Relaxed point defects in Li3Ga6N7 (R-3m)

Each is one defect in a periodic cell, named by the atoms that it adds and removes. Nearby atoms may have rearranged, and its site needn't be the most stable one. Unless it was free, the lattice is the bulk crystal's, which may come from another functional.

One Li vacancy (Ga96Li47N112, charge -1), relaxed in r2SCAN:
255
Lattice="-12.9535 0 0 -6.4768 -11.2181 0 -6.4768 3.7394 18.4549" pbc="T T T"
N -16.2 -11.206 0
N -9.705 -11.206 0
N -17.805 -8.428 0
N -8.101 -8.427 0
N -6.476 -5.699 0.009
N -14.557 -2.803 0
N -11.349 -2.803 0
N -8.174 -2.76 0.009
N -4.779 -2.76 0.009
N 0.001 0 0
Li -7.947 -4.588 0.338
Li -5.007 -4.588 0.337
Li -6.476 -2.045 0.336
Li -17.813 -10.285 0.485
Li -14.572 -10.283 0.479
Li -11.334 -10.282 0.48
Li -8.093 -10.285 0.485
Li -16.19 -7.48 0.48
Li -12.953 -7.479 0.476
Li -9.716 -7.48 0.479
Li -6.477 -7.521 0.487
Li -14.571 -4.675 0.479
Li -11.335 -4.676 0.48
Li -12.953 -1.868 0.485
Li -9.751 -1.849 0.487
Li -3.201 -1.849 0.487
Ga -17.81 -8.413 2.045
Ga -14.575 -8.415 2.042
Ga -11.334 -8.414 2.042
Ga -8.099 -8.413 2.044
Ga -16.226 -5.59 2.001
Ga -12.954 -5.608 2.042
Ga -9.681 -5.59 2.002
Ga -6.477 -5.612 2.001
Ga -14.573 -2.807 2.044
Ga -11.336 -2.807 2.044
Ga -8.099 -2.803 2.002
Ga -4.855 -2.803 2.002
Ga -12.955 0 2.046
Ga -9.714 0.002 2.044
Ga -6.477 -0.04 2.001
Ga -3.241 0.002 2.044
N -14.564 -10.29 2.548
N -11.344 -10.29 2.548
N -16.193 -7.468 2.548
N -9.715 -7.468 2.548
N -14.584 -4.679 2.549
N -11.325 -4.68 2.548
N -8.082 -4.666 2.547
N -4.872 -4.666 2.547
N -6.477 -1.887 2.547
N -17.812 -10.283 2.56
N -8.097 -10.283 2.56
N -12.955 -7.479 2.553
N -6.477 -7.481 2.559
N -12.955 -1.87 2.56
N -9.718 -1.869 2.559
N -3.237 -1.869 2.559
Ga -17.81 -10.282 4.611
Ga -8.096 -10.282 4.611
Ga -16.192 -7.472 4.602
Ga -12.953 -7.478 4.606
Ga -9.713 -7.472 4.602
Ga -6.476 -7.475 4.605
Ga -14.577 -4.676 4.602
Ga -11.328 -4.675 4.602
Ga -8.09 -4.67 4.594
Ga -4.862 -4.67 4.594
Ga -12.953 -1.869 4.611
Ga -9.713 -1.87 4.605
Ga -6.476 -1.875 4.595
Ga -3.239 -1.87 4.605
Ga -8.091 0.932 4.602
Ga -4.861 0.932 4.602
N -17.808 -8.411 5.095
N -14.573 -8.413 5.089
N -11.332 -8.413 5.089
N -8.096 -8.411 5.094
N -16.195 -5.606 5.097
N -12.953 -5.607 5.089
N -9.71 -5.606 5.097
N -6.476 -5.608 5.1
N -14.572 -2.806 5.095
N -11.333 -2.806 5.095
N -8.096 -2.803 5.1
N -4.856 -2.803 5.1
N -12.953 0.001 5.097
N -9.712 0.002 5.095
N -6.476 -0.004 5.097
N -3.239 0.002 5.094
Ga -21.05 -8.412 7.147
Ga -17.812 -8.412 7.147
Ga -14.575 -8.415 7.144
Ga -11.334 -8.415 7.144
Ga -19.431 -5.607 7.147
Ga -16.196 -5.608 7.147
Ga -12.954 -5.608 7.144
Ga -9.712 -5.608 7.147
Ga -17.814 -2.807 7.147
Ga -14.575 -2.807 7.147
Ga -11.333 -2.807 7.147
Ga -8.093 -2.807 7.147
Ga -16.195 -0.002 7.147
Ga -12.954 -0.001 7.149
Ga -9.713 -0.002 7.147
Ga -6.477 -0.005 7.147
N -19.431 -7.478 7.71
N -16.191 -7.479 7.709
N -12.955 -7.48 7.704
N -9.717 -7.479 7.709
N -17.812 -4.675 7.72
N -14.574 -4.677 7.709
N -11.334 -4.677 7.709
N -8.096 -4.675 7.72
N -16.194 -1.872 7.71
N -12.954 -1.873 7.705
N -9.714 -1.872 7.71
N -6.477 -1.871 7.72
N -14.575 0.935 7.705
N -11.333 0.935 7.705
N -8.095 0.934 7.709
N -4.86 0.935 7.709
Li -19.431 -9.347 9.222
Li -21.048 -6.545 9.227
Li -17.813 -6.545 9.227
Li -14.575 -6.542 9.224
Li -11.332 -6.543 9.225
Li -16.192 -3.737 9.227
Li -12.953 -3.739 9.223
Li -9.715 -3.737 9.226
Li -6.477 -3.739 9.227
Li -17.81 -0.936 9.227
Li -14.574 -0.936 9.222
Li -11.333 -0.936 9.222
Li -8.097 -0.936 9.226
Li -9.715 1.87 9.223
Li -6.477 1.867 9.225
Li -3.239 1.87 9.223
N -21.049 -8.41 10.726
N -17.811 -8.41 10.726
N -14.573 -8.413 10.739
N -11.333 -8.413 10.739
N -19.43 -5.609 10.742
N -16.191 -5.608 10.741
N -12.953 -5.607 10.739
N -9.715 -5.608 10.741
N -17.81 -2.803 10.742
N -14.574 -2.804 10.726
N -11.332 -2.804 10.727
N -8.097 -2.803 10.741
N -16.193 0 10.727
N -12.954 0.001 10.717
N -9.714 0 10.726
N -6.477 0.001 10.741
Ga -19.43 -7.482 11.302
Ga -16.195 -7.48 11.301
Ga -12.954 -7.478 11.3
Ga -9.712 -7.479 11.302
Ga -17.811 -4.673 11.301
Ga -14.573 -4.669 11.301
Ga -11.334 -4.669 11.301
Ga -8.096 -4.673 11.301
Ga -16.188 -1.867 11.302
Ga -12.954 -1.868 11.291
Ga -9.719 -1.867 11.301
Ga -6.477 -1.869 11.301
Ga -14.573 0.936 11.292
Ga -11.335 0.936 11.291
Ga -8.099 0.934 11.301
Ga -4.855 0.934 11.302
N -12.954 -1.869 13.328
N -14.572 0.933 13.328
N -11.336 0.932 13.328
N -22.663 -7.484 13.356
N -19.43 -7.486 13.355
N -16.198 -7.484 13.356
N -12.954 -7.48 13.356
N -21.05 -4.676 13.355
N -17.811 -4.676 13.355
N -14.573 -4.668 13.356
N -11.335 -4.669 13.356
N -19.431 -1.871 13.355
N -16.187 -1.868 13.355
N -9.721 -1.868 13.355
N -17.805 0.93 13.356
N -8.102 0.93 13.356
Ga -19.43 -5.616 13.839
Ga -16.19 -5.611 13.84
Ga -12.954 -5.607 13.839
Ga -9.717 -5.612 13.84
Ga -17.807 -2.803 13.839
Ga -8.101 -2.803 13.84
Ga -12.954 -0.001 13.838
Ga -6.477 0.001 13.84
Ga -17.808 2.801 13.839
Ga -8.099 2.801 13.839
Ga -14.561 -2.795 13.855
Ga -11.346 -2.795 13.855
Ga -16.177 0.003 13.855
Ga -9.73 0.003 13.855
Ga -14.569 2.788 13.856
Ga -11.337 2.788 13.855
N -12.952 0.001 15.839
N -22.668 -5.611 15.893
N -19.428 -5.613 15.894
N -16.186 -5.611 15.893
N -12.951 -5.608 15.893
N -21.051 -2.803 15.894
N -17.806 -2.803 15.894
N -14.553 -2.789 15.904
N -11.35 -2.79 15.903
N -19.429 0.002 15.893
N -16.17 0.007 15.904
N -9.735 0.007 15.903
N -17.808 2.804 15.893
N -14.567 2.782 15.904
N -11.336 2.782 15.903
N -8.094 2.803 15.893
Ga -22.658 -7.488 16.408
Ga -19.428 -7.492 16.407
Ga -16.198 -7.488 16.408
Ga -12.951 -7.479 16.403
Ga -21.048 -4.675 16.404
Ga -17.807 -4.676 16.404
Ga -14.567 -4.662 16.408
Ga -11.334 -4.662 16.408
Ga -19.428 -1.87 16.404
Ga -16.179 -1.863 16.407
Ga -9.725 -1.864 16.408
Ga -17.798 0.931 16.407
Ga -8.106 0.93 16.408
Ga -12.951 -1.8 16.502
Ga -14.512 0.899 16.503
Ga -11.393 0.9 16.502
Li -22.668 -5.61 17.964
Li -19.429 -5.617 17.964
Li -16.189 -5.61 17.964
Li -12.952 -5.617 17.961
Li -21.055 -2.801 17.964
Li -17.803 -2.801 17.964
Li -14.575 -2.82 17.986
Li -11.33 -2.822 17.987
Li -19.429 0 17.964
Li -16.209 0.005 17.987
Li -9.699 0.004 17.986
Li -17.817 2.808 17.961
Li -14.582 2.815 17.986
Li -11.319 2.817 17.987
Li -8.088 2.808 17.961
N -21.047 -4.674 18.449
N -17.812 -4.674 18.449
N -19.429 -1.872 18.449
N -16.173 -1.86 18.445
N -9.732 -1.86 18.445
N -12.952 3.718 18.445
